Relaxed surfaces of Sb4Al3 (R3m)

Miller indices refer to the conventional cell with roughly a = 4.4 Å, c = 75.3 Å. A slab's termination, or an adsorbate's site, needn't be the most stable one. Unless it was free, the lattice is the bulk crystal's, which may come from another functional.

A (0001) slab (6 Al and 8 Sb atoms), relaxed in r2SCAN+rVV10 with the first 8 atoms held:
14
Lattice="4.3562 0 0 -2.1781 3.7726 0 0 0 37.1458" pbc="T T F"
Al 0 2.515 11.663
Sb 0 2.515 14.338
Al 0 0 15.219
Sb 0 0 17.894
Al 2.178 1.258 18.774
Sb 2.178 1.258 21.45
Al 0 2.515 22.331
Sb 0 2.515 25.009
Sb 0 0 7.297
Al 2.178 1.258 8.088
Sb 2.178 1.258 10.803
Al 0 0 25.877
Sb 0 0 28.592
Sb 2.178 1.258 29.967

A (11-20) slab (30 Al and 40 Sb atoms), relaxed in r2SCAN+rVV10 with the first 14 atoms held:
70
Lattice="7.5451 0 0 2.515 25.1049 0 0 0 22.9924" pbc="T T F"
Sb 0 -0.001 11.496
Al 5.03 0.973 11.496
Sb 5.03 3.644 11.496
Al 2.515 4.522 11.496
Sb 2.515 7.198 11.496
Al 7.545 8.078 11.496
Sb 7.545 10.753 11.496
Al 5.03 11.634 11.496
Sb 5.03 14.309 11.496
Al 2.515 15.19 11.496
Sb 2.515 17.869 11.496
Al 7.545 18.742 11.496
Sb 7.545 21.411 11.496
Sb 5.03 22.865 11.496
Sb 7.794 21.561 6.821
Sb 5.138 3.873 6.876
Sb 2.63 7.397 6.876
Sb 7.66 10.918 6.889
Sb 5.14 14.451 6.866
Sb 2.634 18.055 6.92
Sb 9.936 25.089 7.086
Sb 5.362 22.912 7.366
Al 5.319 1.39 7.712
Al 2.845 4.897 7.67
Al 7.878 8.409 7.678
Al 5.357 11.946 7.665
Al 2.87 15.524 7.685
Al 7.937 19.122 7.836
Sb 8.914 23.013 9.075
Al 1.048 1.016 9.231
Al 6.226 4.542 9.231
Al 3.692 8.091 9.242
Al 1.184 11.643 9.242
Al 6.202 15.177 9.221
Sb 3.586 0.038 9.27
Sb 1.207 3.677 9.322
Sb 6.22 7.214 9.339
Sb 3.709 10.763 9.338
Sb 8.741 14.323 9.328
Al 3.717 18.75 9.252
Sb 3.824 21.492 9.293
Sb 6.225 17.846 9.353
Sb 6.225 17.846 13.64
Sb 3.586 0.038 13.723
Sb 1.207 3.677 13.67
Sb 6.22 7.214 13.653
Sb 3.709 10.763 13.655
Al 1.184 11.643 13.75
Sb 8.741 14.323 13.664
Al 3.717 18.75 13.74
Sb 3.824 21.492 13.7
Al 1.048 1.016 13.762
Al 6.226 4.542 13.762
Al 3.692 8.091 13.75
Al 6.202 15.177 13.772
Sb 8.914 23.013 13.918
Al 7.937 19.122 15.156
Al 5.319 1.39 15.28
Al 2.845 4.897 15.322
Al 7.878 8.409 15.315
Al 5.357 11.946 15.327
Al 2.87 15.524 15.308
Sb 5.362 22.912 15.626
Sb 9.936 25.089 15.907
Sb 5.138 3.873 16.116
Sb 2.63 7.397 16.117
Sb 7.66 10.918 16.103
Sb 5.14 14.451 16.126
Sb 2.634 18.055 16.073
Sb 7.794 21.561 16.171

A (0 1 -1 29) slab (30 Al and 40 Sb atoms), relaxed in r2SCAN+rVV10 with the first 19 atoms held:
70
Lattice="4.3562 0 0 2.1781 44.2739 0 0 0 23.8446" pbc="T T F"
Sb 4.356 35.753 10.287
Sb 2.178 38.059 11.418
Al 4.356 39.647 11.507
Al 2.178 1.529 11.579
Sb 4.356 6.153 11.643
Sb 2.178 44.268 11.568
Al 2.178 7.688 11.655
Sb 4.356 12.312 11.719
Al 2.178 13.847 11.732
Sb 4.356 18.472 11.796
Al 2.178 20.007 11.809
Sb 4.356 24.634 11.876
Al 2.178 26.165 11.882
Sb 4.356 30.786 11.942
Sb 2.178 32.646 12.426
Sb 4.356 34.951 13.558
Al 2.178 36.539 13.646
Sb 4.356 41.161 13.707
Al 2.178 42.695 13.718
Sb 4.356 6.01 7.046
Sb 2.178 44.036 7.028
Sb 4.356 12.186 7.11
Sb 4.356 18.348 7.183
Sb 4.356 24.484 7.251
Sb 4.356 30.631 7.372
Sb 4.356 36.756 7.637
Al 2.178 1.013 7.805
Al 2.178 7.266 7.836
Al 2.178 13.441 7.902
Al 2.178 19.601 7.978
Al 2.178 25.725 8.054
Al 2.178 31.855 8.194
Sb 2.178 38.504 8.494
Sb 4.356 41.096 9.284
Sb 2.178 3.113 9.424
Al 4.356 4.665 9.379
Al 4.356 10.85 9.446
Al 2.178 42.675 9.368
Sb 2.178 9.303 9.513
Al 4.356 17.014 9.52
Sb 2.178 15.466 9.592
Al 4.356 23.171 9.603
Sb 2.178 21.625 9.673
Al 4.356 29.276 9.672
Sb 2.178 27.752 9.751
Sb 2.178 33.9 9.82
Sb 2.178 3.083 13.772
Sb 2.178 9.248 13.839
Al 4.356 4.632 13.881
Sb 2.178 15.409 13.916
Al 4.356 10.794 13.955
Al 4.356 16.953 14.031
Sb 2.178 21.593 14.003
Sb 2.178 27.691 14.032
Al 4.356 23.142 14.085
Sb 4.356 29.584 14.57
Al 4.356 39.107 15.292
Al 2.178 0.975 15.361
Al 4.356 33.082 15.378
Al 2.178 7.184 15.482
Al 2.178 13.344 15.557
Al 2.178 19.511 15.624
Sb 2.178 31.722 15.944
Sb 2.178 37.796 15.995
Sb 2.178 43.955 16.106
Sb 4.356 5.912 16.248
Sb 4.356 12.071 16.322
Sb 4.356 18.239 16.393
Sb 4.356 24.395 16.448
Sb 2.178 26.286 16.516

A (11-23) slab (30 Al and 40 Sb atoms), relaxed in r2SCAN+rVV10 with the first 26 atoms held:
70
Lattice="7.5451 0 0 -1.2575 25.1992 0 0 0 24.9362" pbc="T T F"
Sb 1.258 14.067 10.547
Al 6.288 14.945 10.623
Sb 6.288 17.614 10.854
Al 3.773 18.484 10.93
Sb 3.773 21.143 11.161
Sb 1.258 22.591 11.286
Sb 6.288 24.822 11.48
Al 5.03 0.593 11.564
Sb 5.03 3.253 11.795
Al 2.515 4.129 11.871
Sb 2.515 6.794 12.102
Al 0 7.671 12.178
Sb 0 10.336 12.409
Al 5.03 11.214 12.486
Sb 5.03 13.879 12.717
Al 2.515 14.757 12.793
Sb 2.515 17.425 13.024
Al 0 18.295 13.1
Sb 0 20.955 13.331
Sb 5.03 22.403 13.456
Sb 2.515 24.634 13.65
Al 1.258 0.405 13.734
Sb 1.258 3.065 13.965
Al 6.288 3.941 14.041
Sb 6.288 6.606 14.272
Al 3.773 7.483 14.348
Sb 5.156 3.792 7.227
Sb -1.24 25.19 7.226
Sb 2.656 7.367 7.509
Sb 0.136 10.89 7.837
Al 5.374 1.258 7.971
Al 2.889 4.804 8.102
Sb 5.216 14.45 8.202
Al 0.361 8.316 8.398
Sb 2.702 18.03 8.509
Al 5.396 11.866 8.726
Sb 0.434 21.618 8.698
Al 2.923 15.452 9.045
Sb 5.537 23.096 9.137
Al 1.303 0.855 9.381
Al 0.421 19.044 9.4
Sb 2.471 24.946 9.383
Sb 1.207 3.501 9.646
Al 6.213 4.339 9.625
Sb 6.237 6.993 9.948
Al 3.708 7.863 9.925
Al 1.203 11.404 10.242
Sb 3.726 10.52 10.256
Sb 3.735 10.15 14.565
Al 1.199 11.002 14.734
Sb 1.216 13.678 14.877
Al 6.229 14.533 15.039
Sb 6.244 17.219 15.176
Al 3.708 18.041 15.348
Al 5.316 0.663 15.393
Sb 3.871 20.751 15.489
Sb 1.315 22.065 15.619
Al 2.935 4.15 15.697
Al 0.388 7.671 16.018
Sb -1.213 24.649 16.085
Al 5.387 11.189 16.329
Sb 5.24 3.092 16.383
Al 2.864 14.738 16.635
Sb 2.701 6.588 16.661
Al 0.349 18.293 16.904
Sb 0.142 10.096 17.03
Sb 5.162 13.631 17.331
Sb 5.303 22.224 17.466
Sb 2.642 17.195 17.647
Sb 0.161 20.729 17.931

A (0001) slab (24 Al and 32 Sb atoms), relaxed in r2SCAN+rVV10 with the first 36 atoms held:
56
Lattice="8.7124 0 0 -4.3562 7.5451 0 0 0 39.3849" pbc="T T F"
Sb 0 2.515 13.023
Sb 4.356 2.515 13.023
Sb -2.178 6.288 13.023
Sb 2.178 6.288 13.023
Al 0 0 13.902
Al 4.356 0 13.902
Al -2.178 3.773 13.902
Al 2.178 3.773 13.902
Sb 0 0 16.578
Sb 4.356 0 16.578
Sb -2.178 3.773 16.578
Sb 2.178 3.773 16.578
Al 2.178 1.258 17.458
Al 6.534 1.258 17.458
Al 0 5.03 17.458
Al 4.356 5.03 17.458
Sb 2.178 1.258 20.133
Sb 6.534 1.258 20.133
Sb 0 5.03 20.133
Sb 4.356 5.03 20.133
Al 0 2.515 21.014
Al 4.356 2.515 21.014
Al -2.178 6.288 21.014
Al 2.178 6.288 21.014
Sb 0 2.515 23.689
Sb 4.356 2.515 23.689
Sb -2.178 6.288 23.689
Sb 2.178 6.288 23.689
Al 0 0 24.57
Al 4.356 0 24.57
Al -2.178 3.773 24.57
Al 2.178 3.773 24.57
Sb 0 0 27.249
Sb 4.356 0 27.249
Sb -2.178 3.773 27.249
Sb 2.178 3.773 27.249
Sb 8.71 0.001 7.624
Sb 0 5.03 9.116
Sb 1.99 1.149 9.496
Sb 6.721 1.15 9.499
Sb 4.357 5.247 9.496
Al 4.355 2.516 9.901
Al 0 2.707 10.408
Al -2.012 6.192 10.408
Al 2.012 6.191 10.408
Al 6.534 1.258 28.015
Al 2.178 1.282 28.165
Al 0.021 5.018 28.166
Al 4.335 5.017 28.165
Sb 6.534 1.258 30.711
Sb 2.177 0.926 30.815
Sb -0.289 5.197 30.817
Sb 4.643 5.197 30.815
Sb 0.081 2.562 31.951
Sb 4.274 2.562 31.95
Sb 2.178 6.194 31.951
